Relaxed point defects in Pt4Zn5Mg3O16 (Cm)

Each is one defect in a periodic cell, named by the atoms that it adds and removes. Nearby atoms may have rearranged, and its site needn't be the most stable one. Unless it was free, the lattice is the bulk crystal's, which may come from another functional.

One O vacancy (Mg12O63Pt16Zn20, charge +2), loosely relaxed in r2SCAN:
111
Lattice="0 11.9642 0 -6.0952 5.9821 8.4818 6.1073 5.9821 8.5012" pbc="T T T"
O 0.008 1.628 2.007
O 0.01 10.335 2.004
O -0.015 4.341 2.081
O -0.013 7.62 2.083
Zn 0.474 11.964 2.991
Zn 0.01 5.981 3.396
O 1.621 3.011 4.112
O 1.622 8.951 4.113
O -1.641 9.09 4.123
O -1.641 14.836 4.124
Mg 3.063 4.5 4.286
O 1.661 5.982 4.343
Mg 3.064 7.462 4.286
O -1.64 5.98 4.363
Zn 3.031 10.463 4.373
O 1.646 11.962 4.353
Zn 3.03 13.463 4.374
Zn 0.004 8.964 5.233
Zn 0.004 14.961 5.233
O 3.035 4.614 6.333
O 3.035 7.347 6.333
O -2.997 10.625 6.286
Mg 1.523 11.963 6.334
O -2.996 13.303 6.287
O -3.018 4.62 6.361
O 0.007 4.618 6.416
Pt -1.526 5.981 6.385
Pt 1.549 5.98 6.369
O -3.018 7.343 6.363
O 0.008 7.343 6.415
O 3.084 10.62 6.425
Pt -4.522 11.964 6.374
Pt 4.589 11.962 6.434
O 3.085 13.304 6.425
O -0.018 10.562 6.456
Mg -1.513 11.963 6.52
O -0.018 13.363 6.455
Zn -3.026 8.975 7.39
Zn 3.057 8.952 7.397
Zn -3.025 14.952 7.389
Zn 3.058 14.973 7.398
O -4.744 5.982 8.361
O -1.393 5.981 8.416
O 1.428 5.98 8.411
O 4.755 5.981 8.37
O -4.655 11.962 8.405
O 1.362 11.964 8.429
Mg 0.011 7.424 8.47
O -4.704 8.971 8.537
Pt 0.013 10.441 8.467
Mg -6.089 10.515 8.479
O -1.343 11.963 8.5
O 4.71 11.963 8.471
Mg -6.089 13.411 8.479
Pt 0.013 13.486 8.467
O -4.703 14.956 8.536
Mg 0.011 16.502 8.47
O -1.377 8.974 8.564
O 1.392 8.963 8.564
O 4.721 8.969 8.571
O -1.376 14.953 8.563
O 1.392 14.964 8.563
O 4.723 14.959 8.57
Zn -3.025 17.945 9.387
Zn 3.051 17.944 9.404
Zn -3.069 11.963 9.499
Zn 3.069 11.964 9.453
O 0.011 10.278 10.528
O 0.013 13.649 10.528
O -3.069 7.62 10.611
O -0.002 7.591 10.579
Pt -1.534 8.935 10.613
Pt 1.527 8.931 10.612
Pt -4.564 8.995 10.595
Pt 4.569 8.964 10.622
O -3.048 10.3 10.645
O 3.057 10.275 10.634
O -3.049 13.626 10.646
O 3.057 13.653 10.635
Pt -4.565 14.932 10.594
Pt -1.532 14.99 10.612
Pt 1.528 14.999 10.609
Pt 4.573 14.96 10.62
O -3.067 16.306 10.611
O -0.002 16.337 10.576
O 3.068 7.584 10.693
O 3.072 16.342 10.693
Zn -0.021 11.964 11.94
Zn 0.033 17.946 11.902
O -1.659 8.955 12.609
O 1.556 9.006 12.613
O 1.555 14.921 12.611
O -1.659 14.97 12.609
O -1.685 11.963 12.736
O 1.648 11.964 12.749
Zn 3.006 10.503 12.8
Zn 3.007 13.424 12.801
Mg 2.895 16.298 12.826
O 1.774 17.946 12.832
Mg 2.895 19.593 12.827
O -1.607 17.945 12.895
Zn -0.063 14.957 13.73
Zn -0.063 20.933 13.73
Mg -1.518 11.963 14.732
Mg 1.531 11.963 14.749
O 0.006 10.546 14.918
O 0.006 13.381 14.919
O 0.044 16.595 14.924
O 0.043 19.295 14.922
Pt 0.01 13.482 16.902
Pt 0.012 22.41 16.899

One O vacancy (Mg12O63Pt16Zn20, charge +1, atomic moments summing to 0.9 μB), loosely relaxed in r2SCAN:
111
Lattice="0 11.9642 0 -6.0952 5.9821 8.4818 6.1073 5.9821 8.5012" pbc="T T T"
O 0.051 1.612 2.002
O 0.054 10.35 2
O 0.022 4.354 2.087
O 0.024 7.609 2.089
Zn 0.54 11.963 2.97
Zn 0.021 5.982 3.38
O 1.631 3.013 4.117
O 1.631 8.95 4.118
O -1.645 9.085 4.128
O -1.645 14.841 4.129
Mg 3.067 4.504 4.292
Mg 3.067 7.458 4.292
O -1.636 5.98 4.35
O 1.664 5.982 4.352
Zn 3.037 10.462 4.384
O 1.661 11.962 4.377
Zn 3.036 13.464 4.384
Zn 0.002 8.963 5.222
Zn 0.002 14.963 5.221
O -3.021 4.62 6.345
O 3.034 4.612 6.343
O -3.02 7.341 6.345
O 3.035 7.35 6.343
O -2.998 10.624 6.27
Mg 1.527 11.963 6.343
O -2.997 13.303 6.271
O 0.007 4.617 6.414
Pt -1.527 5.98 6.372
Pt 1.549 5.98 6.375
O 0.007 7.343 6.413
O -0.018 10.561 6.447
O 3.089 10.618 6.439
Pt -4.523 11.964 6.37
Pt 4.591 11.963 6.448
O 3.089 13.308 6.44
O -0.018 13.365 6.445
Mg -1.512 11.963 6.5
Zn -3.028 8.973 7.374
Zn 3.064 8.951 7.418
Zn -3.028 14.953 7.374
Zn 3.065 14.975 7.42
O -4.731 5.982 8.346
O -1.401 5.981 8.401
O 1.425 5.98 8.414
O 4.759 5.981 8.383
O -4.648 11.963 8.402
O 1.349 11.963 8.423
Mg 0.004 7.421 8.471
O -4.69 8.971 8.537
Pt 0.001 10.441 8.46
Mg -6.083 10.516 8.496
O -1.354 11.963 8.48
O 4.709 11.963 8.484
Mg -6.083 13.41 8.496
Pt 0.001 13.485 8.459
O -4.689 14.955 8.538
Mg 0.005 16.505 8.471
O -1.389 8.969 8.56
O 1.379 8.962 8.561
O 4.734 8.968 8.577
O -1.388 14.958 8.559
O 1.379 14.965 8.561
O 4.735 14.96 8.578
Zn -3.023 17.946 9.39
Zn 3.042 17.945 9.433
Zn -3.067 11.962 9.504
Zn 3.059 11.963 9.477
O -0.016 10.295 10.519
O -0.014 13.634 10.519
O -3.057 7.606 10.619
O -0.028 7.573 10.573
Pt -1.536 8.934 10.612
Pt 1.503 8.934 10.608
Pt -4.549 8.998 10.597
Pt 4.578 8.97 10.626
O 3.017 10.289 10.625
O 3.016 13.636 10.626
Pt -4.546 14.929 10.598
Pt -1.538 14.991 10.611
Pt 1.507 14.996 10.608
Pt 4.577 14.955 10.627
O -3.056 16.323 10.62
O -0.029 16.354 10.571
O 3.046 7.585 10.69
O -3.032 10.316 10.654
O -3.032 13.608 10.655
O 3.049 16.343 10.691
Zn -0.03 11.965 11.926
Zn 0.026 17.945 11.891
O -1.659 8.956 12.61
O 1.544 9.005 12.61
O 1.543 14.922 12.61
O -1.658 14.969 12.61
Zn 3.001 10.507 12.775
O -1.681 11.963 12.758
O 1.634 11.963 12.752
Zn 3.001 13.42 12.775
Mg 2.89 16.296 12.805
O 1.767 17.946 12.83
Mg 2.89 19.595 12.805
O -1.6 17.945 12.91
Zn -0.064 14.956 13.734
Zn -0.064 20.934 13.734
Mg -1.517 11.963 14.747
Mg 1.525 11.963 14.743
O 0.001 10.543 14.919
O 0.002 13.383 14.92
O 0.045 16.594 14.935
O 0.045 19.296 14.934
Pt 0.02 13.479 16.908
Pt 0.022 22.412 16.906

One Mg vacancy (Mg11O64Pt16Zn20, charge -2), loosely relaxed in r2SCAN:
111
Lattice="0 11.9642 0 -6.0952 5.9821 8.4818 6.1073 5.9821 8.5012" pbc="T T T"
O 0.004 1.656 2.027
O 0.004 10.311 2.023
O -0.009 4.36 2.072
O -0.01 7.6 2.08
Zn 0.001 5.968 3.432
Zn -0.016 11.961 3.441
O -1.64 2.991 4.112
O 1.63 3.028 4.114
O 1.624 8.928 4.119
O -1.636 8.967 4.118
Zn -3.091 4.496 4.324
Mg 3.073 4.505 4.279
O 1.673 5.974 4.323
Zn -3.104 7.47 4.321
Mg -3.026 10.48 4.28
Zn 3.007 10.471 4.337
O -1.675 11.96 4.267
O 1.644 11.956 4.287
Mg -3.02 13.443 4.278
Zn 2.998 13.452 4.336
O -1.651 5.975 4.364
Zn -0.005 8.933 5.234
Zn -0.005 15.02 5.252
O 3.053 4.61 6.323
O 0.015 4.663 6.348
O 3.065 7.351 6.315
O -3.055 10.598 6.336
Mg -1.506 11.974 6.264
Mg 1.521 11.974 6.291
O -3.063 13.332 6.321
O -3.032 4.625 6.385
Pt -1.523 5.971 6.418
Pt 1.554 5.973 6.386
O -3.043 7.337 6.381
O 0.014 7.335 6.438
O 0.007 10.543 6.435
O 3.073 10.611 6.415
Pt -4.545 11.963 6.375
Pt 4.572 11.963 6.424
O 3.083 13.318 6.398
O 0.008 13.397 6.433
Zn 3.035 8.931 7.398
Zn -3.024 8.967 7.394
Zn -2.991 14.952 7.406
Zn 2.999 14.985 7.417
O -4.753 5.979 8.363
O 4.763 5.978 8.369
O -1.497 6.073 8.41
O 1.543 6.085 8.38
Pt 0.007 10.452 8.434
O -4.671 11.961 8.421
O -1.357 11.967 8.363
O 1.365 11.971 8.378
Pt 0.002 13.516 8.435
Mg 0.016 7.287 8.52
O -4.715 8.975 8.547
O 4.7 11.962 8.464
O -4.713 14.951 8.547
O -1.361 8.967 8.557
O 1.371 8.963 8.563
O 4.721 8.971 8.561
O -1.431 14.888 8.578
O 1.433 14.898 8.582
O 4.719 14.956 8.564
Zn -3.027 11.985 9.424
Zn 3.038 11.987 9.435
Zn -3.052 17.921 9.41
Zn 3.067 17.923 9.425
O 0.01 10.297 10.516
O 0.007 13.635 10.517
O -3.063 7.641 10.62
O 0 7.593 10.595
Pt -1.523 8.943 10.6
Pt 1.533 8.933 10.607
Pt -4.565 9.003 10.599
Pt 4.572 8.989 10.614
O -3.033 10.316 10.625
O 3.042 10.298 10.605
O -3.045 13.605 10.633
O 3.047 13.627 10.617
Pt -4.564 14.922 10.599
Pt 4.57 14.937 10.616
Pt -1.515 14.994 10.588
Pt 1.517 15.005 10.593
O -3.065 16.288 10.609
O 3.069 7.62 10.661
O -0.004 16.314 10.653
O 3.068 16.308 10.652
Zn -0.01 11.989 11.901
Zn 0.01 17.875 11.888
O 1.638 8.928 12.612
O -1.637 8.965 12.604
O -1.643 14.975 12.613
O 1.635 15.01 12.62
O -1.664 11.96 12.738
O 1.643 11.958 12.761
Mg -3.016 13.441 12.756
O -1.634 17.953 12.89
O 1.673 17.951 12.852
Zn -0.006 14.974 13.69
Zn -0.003 20.918 13.701
Mg -1.509 11.964 14.736
Mg 1.536 11.964 14.764
O 0.014 10.541 14.919
O 0.014 13.383 14.922
O 0.018 16.583 14.929
O 0.019 19.305 14.924
Pt 0.01 13.477 16.917
Pt 0.011 22.409 16.916
Mg 0.015 16.499 16.975
Mg 0.014 19.392 16.978

One Mg vacancy (Mg11O64Pt16Zn20, charge -1, atomic moments summing to 0.9 μB), loosely relaxed in r2SCAN:
111
Lattice="0 11.9642 0 -6.0952 5.9821 8.4818 6.1073 5.9821 8.5012" pbc="T T T"
O 0.005 1.661 2.025
O 0.002 10.311 2.023
O -0.007 4.364 2.077
O -0.011 7.599 2.082
Zn 0.002 5.977 3.415
Zn -0.015 11.962 3.438
O -1.637 3.003 4.115
O 1.627 3.038 4.116
O 1.625 8.925 4.119
O -1.641 8.957 4.119
Zn -3.097 4.494 4.321
Mg -3.025 10.482 4.277
Zn 3.003 10.472 4.335
O -1.673 11.962 4.265
O 1.646 11.961 4.284
Mg -3.021 13.443 4.278
Zn 3 13.452 4.335
O -1.637 5.978 4.396
O 1.663 5.977 4.35
Zn -0.006 8.942 5.231
Zn -0.004 14.985 5.241
O 3.043 4.607 6.331
O 0.013 4.681 6.335
O 3.039 7.333 6.32
O -3.057 10.592 6.333
Mg -1.508 11.969 6.263
Mg 1.523 11.969 6.288
O -3.063 13.33 6.322
O -3.02 4.623 6.389
Pt -1.515 5.967 6.43
Pt 1.549 5.967 6.395
O -3.015 7.319 6.383
O 0.007 10.541 6.436
O 3.075 10.605 6.411
Pt -4.546 11.96 6.373
Pt 4.572 11.959 6.42
O 3.083 13.315 6.399
O 0.008 13.397 6.435
O 0.015 7.333 6.451
Zn 3.037 8.935 7.399
Zn -3.025 8.97 7.393
Zn -3.01 14.942 7.407
Zn 3.015 14.972 7.419
O -4.75 5.98 8.362
O 4.761 5.98 8.368
O -1.505 6.073 8.399
O 1.548 6.084 8.372
Pt 0.006 10.448 8.433
O -4.67 11.96 8.419
O -1.352 11.97 8.365
O 1.36 11.971 8.378
Pt 0.004 13.515 8.436
Mg 0.017 7.307 8.532
O -4.711 8.97 8.549
O 4.699 11.96 8.461
O -4.715 14.953 8.549
O -1.364 8.966 8.559
O 1.375 8.964 8.564
O 4.72 8.967 8.563
O -1.43 14.892 8.572
O 1.429 14.901 8.577
O 4.722 14.959 8.566
Zn -3.027 11.985 9.421
Zn 3.038 11.986 9.431
Zn -3.065 17.921 9.427
Zn 3.078 17.922 9.438
O 0.01 10.299 10.517
O 0.008 13.638 10.514
O -3.063 7.642 10.615
O 0 7.597 10.595
Pt -1.526 8.946 10.602
Pt 1.536 8.938 10.608
Pt -4.564 9.005 10.599
Pt 4.573 8.992 10.615
O -3.034 10.321 10.629
O 3.044 10.303 10.609
O -3.042 13.612 10.63
O 3.042 13.634 10.613
Pt -4.572 14.925 10.598
Pt 4.574 14.936 10.615
Pt -1.51 14.995 10.583
Pt 1.512 15.01 10.588
O -3.064 16.287 10.605
O -0.006 16.323 10.643
O 3.068 16.307 10.647
O 3.07 7.623 10.657
Zn -0.008 11.982 11.905
Zn 0.009 17.887 11.897
O 1.638 8.932 12.613
O -1.64 8.963 12.605
O -1.643 14.976 12.603
O 1.632 15.01 12.608
O -1.663 11.962 12.742
Mg -3.016 10.487 12.761
O 1.651 11.962 12.764
Mg -3.013 13.442 12.75
Zn 2.998 13.456 12.813
O -1.636 17.949 12.888
O 1.673 17.95 12.851
Zn -0.008 14.976 13.689
Zn -0.004 20.911 13.702
Mg -1.503 11.959 14.737
Mg 1.532 11.959 14.765
O 0.015 10.537 14.921
O 0.015 13.385 14.922
O 0.018 16.581 14.925
O 0.018 19.301 14.922
Pt 0.011 13.476 16.918
Pt 0.012 22.41 16.918
Mg 0.016 16.498 16.973
Mg 0.014 19.389 16.976

One Zn vacancy (Mg12O64Pt16Zn19, charge -2), loosely relaxed in r2SCAN:
111
Lattice="0 11.9642 0 -6.0952 5.9821 8.4818 6.1073 5.9821 8.5012" pbc="T T T"
O 0.007 1.673 2.03
O 0.005 10.292 2.03
O -0.039 4.384 2.064
O -0.039 7.581 2.066
Zn -0.008 5.982 3.397
Zn -0.016 11.965 3.393
O -1.64 2.99 4.116
O 1.621 3.063 4.13
O 1.622 8.903 4.129
O -1.641 8.973 4.117
Zn -3.093 4.504 4.321
Mg 3.076 4.506 4.301
O -1.662 5.981 4.324
Zn -3.093 7.459 4.322
Mg 3.076 7.459 4.3
Mg -3.019 10.484 4.282
Zn 2.986 10.498 4.27
O -1.671 11.964 4.263
O 1.613 11.964 4.3
Mg -3.019 13.444 4.282
Zn 2.986 13.43 4.272
O 1.658 5.982 4.358
Zn -0.01 8.95 5.217
Zn -0.011 14.976 5.218
O 3.05 4.616 6.348
Mg -4.538 5.981 6.321
O 3.051 7.348 6.346
O -3.059 10.589 6.342
Mg -1.508 11.963 6.256
Mg 1.521 11.964 6.273
O -3.059 13.338 6.341
O -2.997 4.618 6.365
O 0.029 4.615 6.426
Pt -1.509 5.985 6.403
Pt 1.559 5.982 6.39
O -2.998 7.346 6.365
O 0.03 7.348 6.425
O 0.002 10.54 6.437
O 3.074 10.611 6.378
Pt -4.544 11.963 6.374
Pt 4.569 11.963 6.407
O 3.075 13.316 6.38
O 0.002 13.387 6.438
Zn -3.039 8.945 7.425
Zn 3.06 8.968 7.4
Zn -3.039 14.982 7.424
Zn 3.06 14.96 7.401
O -4.808 5.981 8.35
O -1.348 5.98 8.371
O 1.455 5.981 8.434
O 4.746 5.981 8.368
Pt 0.013 10.45 8.437
O -4.668 11.963 8.417
O -1.343 11.963 8.371
O 1.379 11.964 8.367
O 4.696 11.963 8.444
Pt 0.011 13.477 8.438
Mg -0.034 7.407 8.496
Mg -0.034 16.52 8.495
O -4.716 8.978 8.552
O -1.379 9.004 8.581
O 1.382 8.965 8.56
O 4.705 8.999 8.569
O -4.715 14.949 8.552
O -1.38 14.925 8.579
O 4.705 14.929 8.57
O 1.381 14.962 8.559
Zn -3.034 11.964 9.428
Zn 3.058 11.964 9.442
Zn 3.075 17.945 9.44
O 0.051 10.331 10.514
O 0.051 13.598 10.514
O -0.01 7.618 10.591
Pt 1.536 8.939 10.61
Pt -4.559 9.024 10.609
Pt -1.534 8.98 10.633
Pt 4.573 8.994 10.611
O 3.039 10.302 10.608
O 3.038 13.626 10.609
Pt -4.56 14.907 10.609
Pt -1.533 14.947 10.632
Pt 4.573 14.932 10.612
Pt 1.535 14.99 10.609
O -0.011 16.311 10.589
O 3.065 7.611 10.655
O -3.054 7.73 10.672
O -3.038 10.357 10.658
O -3.039 13.572 10.658
O -3.053 16.2 10.668
O 3.066 16.315 10.655
Zn -0.003 11.964 11.928
Zn -0.005 17.946 11.882
O 1.641 8.928 12.611
O -1.629 8.986 12.635
O -1.63 14.941 12.634
O 1.64 15.001 12.61
O -1.668 11.964 12.755
O 1.64 11.964 12.801
O 1.666 17.947 12.845
O -1.634 17.945 12.881
Zn 0.006 14.961 13.714
Zn 0.007 20.93 13.715
Mg -1.488 11.964 14.744
O 0.015 10.542 14.923
O 0.016 13.385 14.924
O 0.019 16.586 14.921
O 0.019 19.304 14.92
Pt 0.013 13.474 16.92
Pt 0.015 22.417 16.919
Mg 0.009 16.496 16.975
Mg 0.009 19.395 16.976

One Zn vacancy (Mg12O64Pt16Zn19, charge -1, atomic moments summing to 0.9 μB), loosely relaxed in r2SCAN:
111
Lattice="0 11.9642 0 -6.0952 5.9821 8.4818 6.1073 5.9821 8.5012" pbc="T T T"
O 0.004 1.681 2.032
O 0.002 10.287 2.033
O -0.04 4.387 2.07
O -0.041 7.575 2.071
Zn 0.007 5.982 3.383
Zn -0.009 11.966 3.382
O -1.648 3.014 4.12
O 1.619 3.063 4.129
O -1.651 8.944 4.122
O 1.619 8.904 4.129
Zn -3.105 4.485 4.323
Mg 3.082 4.507 4.3
Mg 3.082 7.458 4.3
Mg -3.022 10.487 4.277
Zn 2.988 10.495 4.269
O -1.665 11.963 4.258
O 1.621 11.964 4.295
Mg -3.021 13.441 4.278
Zn 2.987 13.434 4.272
O -1.644 5.979 4.373
O 1.661 5.983 4.365
Zn -0.006 8.962 5.22
Zn -0.007 14.965 5.221
O 3.047 4.619 6.348
Mg -4.544 5.98 6.332
O 3.049 7.345 6.348
O -3.061 10.589 6.334
Mg -1.51 11.964 6.254
Mg 1.521 11.964 6.272
O -3.061 13.339 6.334
O -2.989 4.621 6.369
O 0.02 4.622 6.421
Pt -1.508 5.983 6.398
Pt 1.561 5.982 6.391
O -2.986 7.341 6.369
O 0.023 7.346 6.424
O -0.001 10.54 6.436
O 3.074 10.61 6.376
Pt -4.548 11.963 6.37
Pt 4.566 11.963 6.405
O 3.074 13.318 6.378
O 0 13.387 6.437
Zn -3.044 8.96 7.428
Zn 3.063 8.969 7.4
Zn -3.044 14.969 7.427
Zn 3.063 14.959 7.4
O -1.364 5.979 8.332
O -4.803 5.981 8.356
O 1.449 5.979 8.434
O 4.746 5.981 8.37
Pt 0.012 10.451 8.435
O -4.669 11.962 8.413
O -1.345 11.963 8.368
O 1.37 11.964 8.365
O 4.694 11.963 8.439
Pt 0.01 13.477 8.436
Mg -0.016 7.414 8.5
Mg -0.017 16.511 8.497
O -4.716 8.977 8.555
O -1.38 8.995 8.579
O 1.384 8.968 8.561
O 4.706 8.996 8.576
O -4.715 14.95 8.555
O -1.38 14.933 8.578
O 4.706 14.932 8.578
O 1.383 14.959 8.559
Zn -3.036 11.966 9.425
Zn 3.054 11.964 9.427
Zn 3.076 17.944 9.44
O 0.048 10.33 10.515
O 0.049 13.596 10.514
O -0.012 7.619 10.587
Pt 1.538 8.944 10.608
Pt -4.554 9.027 10.61
Pt -1.542 8.98 10.632
Pt 4.568 9.001 10.614
O 3.038 10.311 10.615
O 3.037 13.619 10.614
Pt -4.561 14.904 10.61
Pt -1.536 14.948 10.631
Pt 4.571 14.925 10.615
Pt 1.532 14.984 10.607
O -0.012 16.313 10.584
O 3.065 7.615 10.655
O -3.057 7.729 10.666
O -3.038 10.36 10.66
O -3.039 13.572 10.66
O -3.057 16.198 10.663
O 3.065 16.309 10.654
Zn 0.01 11.965 11.925
Zn -0.007 17.947 11.882
O 1.636 8.935 12.61
O -1.633 8.982 12.633
O -1.634 14.946 12.632
O 1.638 14.992 12.609
O -1.653 11.965 12.759
O 1.672 11.965 12.804
Zn 3.001 13.457 12.821
O 1.664 17.947 12.841
O -1.637 17.946 12.88
Zn -0.001 14.966 13.719
Zn 0 20.925 13.72
Mg -1.484 11.964 14.749
O 0.02 10.541 14.925
O 0.023 13.386 14.925
O 0.016 16.587 14.92
O 0.017 19.302 14.92
Pt 0.015 13.47 16.925
Pt 0.016 22.42 16.925
Mg 0.009 16.497 16.974
Mg 0.01 19.393 16.975

One Pt vacancy (Mg12O64Pt15Zn20, charge -4), loosely relaxed in r2SCAN:
111
Lattice="0 11.9642 0 -6.0952 5.9821 8.4818 6.1073 5.9821 8.5012" pbc="T T T"
O 0.095 1.619 1.988
O 0.009 10.299 2.014
Pt 1.497 3.034 2.127
O 0.202 4.521 2.055
O -0.005 7.611 2.072
Zn -0.027 12.173 3.338
Zn 0.033 5.835 3.402
O 1.639 3.049 4.139
O 1.627 8.922 4.106
O -1.655 8.959 4.108
Zn -2.942 4.459 4.152
Mg -2.941 13.484 4.192
Mg -3.017 10.499 4.262
Zn 2.98 10.485 4.328
O -1.637 11.923 4.258
O 1.614 11.959 4.288
Zn 2.976 13.436 4.307
O -1.596 6.042 4.406
O 1.694 6 4.373
O -1.742 14.963 4.547
Zn -0.015 8.952 5.196
Zn -0.026 14.977 5.182
Mg -1.5 11.971 6.231
O 3.058 4.618 6.339
O 3.052 7.356 6.319
O -3.06 10.585 6.328
Mg 1.513 11.951 6.273
O -3.069 13.271 6.329
Pt -1.52 5.998 6.42
Pt 1.569 5.99 6.388
O -3.013 7.36 6.398
O 0.035 7.356 6.439
O -0.003 10.522 6.429
O 3.056 10.613 6.392
Pt -4.558 11.943 6.378
Pt 4.561 11.96 6.418
O 3.066 13.321 6.387
O 0.032 4.646 6.454
O -3.05 4.716 6.458
O 0.035 13.361 6.457
Zn -2.984 14.949 7.217
Zn -3.078 8.993 7.421
Zn 3.058 14.964 7.398
Zn 3.136 8.948 7.454
O -4.741 5.968 8.39
O 1.431 5.959 8.42
O 4.743 5.976 8.388
O 4.754 8.969 8.427
Pt 0.003 10.44 8.432
O -4.692 11.953 8.402
O -1.363 11.959 8.366
O 1.35 11.954 8.361
O 4.662 12.004 8.449
Pt 0.005 13.464 8.439
O -1.399 5.982 8.46
Mg 0.029 7.42 8.503
Pt 6.08 7.518 8.475
O 1.388 8.971 8.546
Mg -6.088 13.397 8.477
O -1.377 14.946 8.549
O -4.698 14.954 8.526
Mg 0.009 16.497 8.486
O -4.723 8.983 8.562
O -1.384 8.964 8.56
Mg 5.999 10.479 8.613
O 1.39 14.942 8.563
O 4.719 14.953 8.556
Zn -3.085 11.926 9.435
Zn -3.068 17.955 9.429
Zn 3.04 11.832 9.485
Zn 3.053 18.048 9.482
O -0.015 10.33 10.505
O 0.005 13.615 10.536
O -3.048 7.606 10.624
O -0.033 7.56 10.565
Pt -1.531 8.942 10.61
Pt 1.555 8.925 10.609
O 2.907 10.36 10.643
O -3.035 13.6 10.634
O 3.042 13.627 10.613
Pt -4.571 14.922 10.582
Pt 4.577 14.935 10.609
Pt -1.522 14.969 10.603
Pt 1.531 14.981 10.617
O -3.05 16.282 10.608
O -0.005 16.325 10.572
O 3.059 16.291 10.64
O -3.014 10.342 10.652
O 2.89 19.453 10.715
Zn 0.033 11.899 11.926
Zn 0.041 18.002 11.899
O 1.606 8.914 12.606
O -1.64 8.956 12.615
O -1.641 14.969 12.605
O 1.625 15.006 12.619
Mg -3.008 10.492 12.758
O -1.64 11.964 12.757
O 1.678 11.951 12.801
Mg -3.003 13.441 12.764
Zn 2.999 13.433 12.815
O -1.625 17.936 12.876
O 1.682 17.933 12.863
Zn 0.017 20.923 13.696
Zn -0.019 14.969 13.755
Mg -1.489 11.988 14.757
Mg 1.528 11.976 14.779
O 0.006 10.543 14.925
O 0.014 13.382 14.921
O -0.004 16.589 14.943
O 0.012 19.301 14.925
Pt 0.016 22.414 16.925

One Pt vacancy (Mg12O64Pt15Zn20, charge -3, atomic moments summing to 0.9 μB), loosely relaxed in r2SCAN:
111
Lattice="0 11.9642 0 -6.0952 5.9821 8.4818 6.1073 5.9821 8.5012" pbc="T T T"
O 0.104 1.609 1.976
O 0.006 10.297 2.015
Pt 1.505 3.031 2.131
O 0.195 4.509 2.056
O -0.006 7.609 2.083
Zn -0.017 12.15 3.328
Zn 0.039 5.841 3.39
O 1.62 3.044 4.14
O 1.628 8.92 4.116
O -1.648 8.959 4.117
Zn -2.995 4.475 4.18
Mg -2.962 13.477 4.188
Zn -3.096 7.476 4.325
Mg -3.014 10.506 4.263
Zn 2.983 10.484 4.336
O -1.635 11.95 4.259
O 1.615 11.954 4.288
Zn 2.972 13.435 4.309
O -1.605 6.008 4.409
O 1.69 5.997 4.376
O -1.725 14.999 4.391
Zn -0.005 8.958 5.211
Zn -0.038 14.998 5.187
Mg -1.506 11.974 6.237
O 3.055 4.618 6.339
O 3.045 7.349 6.327
O -3.06 10.589 6.325
Mg 1.51 11.959 6.273
O -3.064 13.304 6.317
O -3.019 4.661 6.39
Pt -1.525 5.99 6.414
Pt 1.569 5.985 6.389
O -3.016 7.347 6.395
O 0.02 7.346 6.444
O -0.005 10.531 6.431
O 3.058 10.614 6.401
Pt -4.551 11.955 6.372
Pt 4.558 11.964 6.419
O 3.065 13.323 6.389
O 0.018 13.38 6.448
O 0.02 4.638 6.454
Zn -3.017 14.937 7.308
Zn -3.079 8.994 7.42
Zn 3.057 14.965 7.4
Zn 3.137 8.947 7.452
O -4.727 5.953 8.382
O -1.404 5.979 8.449
O 1.428 5.96 8.422
O 4.748 5.974 8.388
O 4.762 8.96 8.423
Pt 0.001 10.441 8.428
O -4.688 11.959 8.397
O -1.363 11.961 8.367
O 1.344 11.961 8.363
Pt 0.001 13.469 8.432
Mg 0.025 7.421 8.507
O 4.662 11.997 8.452
Mg -6.093 13.395 8.482
O -4.703 14.952 8.542
Mg 0.011 16.497 8.493
O -4.719 8.977 8.564
O -1.385 8.967 8.563
O 1.391 8.973 8.558
Mg 6.009 10.478 8.609
O -1.381 14.949 8.559
O 1.388 14.944 8.567
O 4.718 14.955 8.567
Zn -3.086 11.924 9.438
Zn -3.066 17.959 9.441
Zn 3.037 11.852 9.477
Zn 3.056 18.042 9.474
O -0.013 10.335 10.505
O 0.007 13.613 10.532
O -3.041 7.605 10.627
O -0.021 7.569 10.57
Pt -1.529 8.944 10.615
Pt 1.556 8.936 10.611
O 2.903 10.362 10.646
O -3.035 13.598 10.64
O 3.042 13.622 10.62
Pt -4.567 14.92 10.597
Pt 4.574 14.93 10.617
Pt -1.526 14.97 10.614
Pt 1.534 14.979 10.62
O -3.05 16.28 10.612
O -0.004 16.321 10.576
O 3.061 16.293 10.644
O -3.014 10.34 10.654
O 2.891 19.467 10.703
Zn 0.031 11.901 11.913
Zn 0.033 17.991 11.896
O 1.616 8.936 12.605
O -1.641 8.955 12.616
O -1.639 14.968 12.612
O 1.628 14.994 12.622
Mg -3.011 10.489 12.758
O 1.706 11.929 12.779
O -1.631 11.961 12.759
Mg -3 13.437 12.769
O -1.626 17.936 12.879
O 1.679 17.941 12.857
Zn 0.004 20.917 13.703
Zn -0.021 14.977 13.762
Mg -1.487 11.984 14.758
Mg 1.534 11.964 14.783
O 0.017 10.539 14.923
O 0.025 13.377 14.907
O 0.007 16.602 14.943
O 0.014 19.303 14.925
Pt -0.005 13.492 16.941
Pt 0.016 22.413 16.92
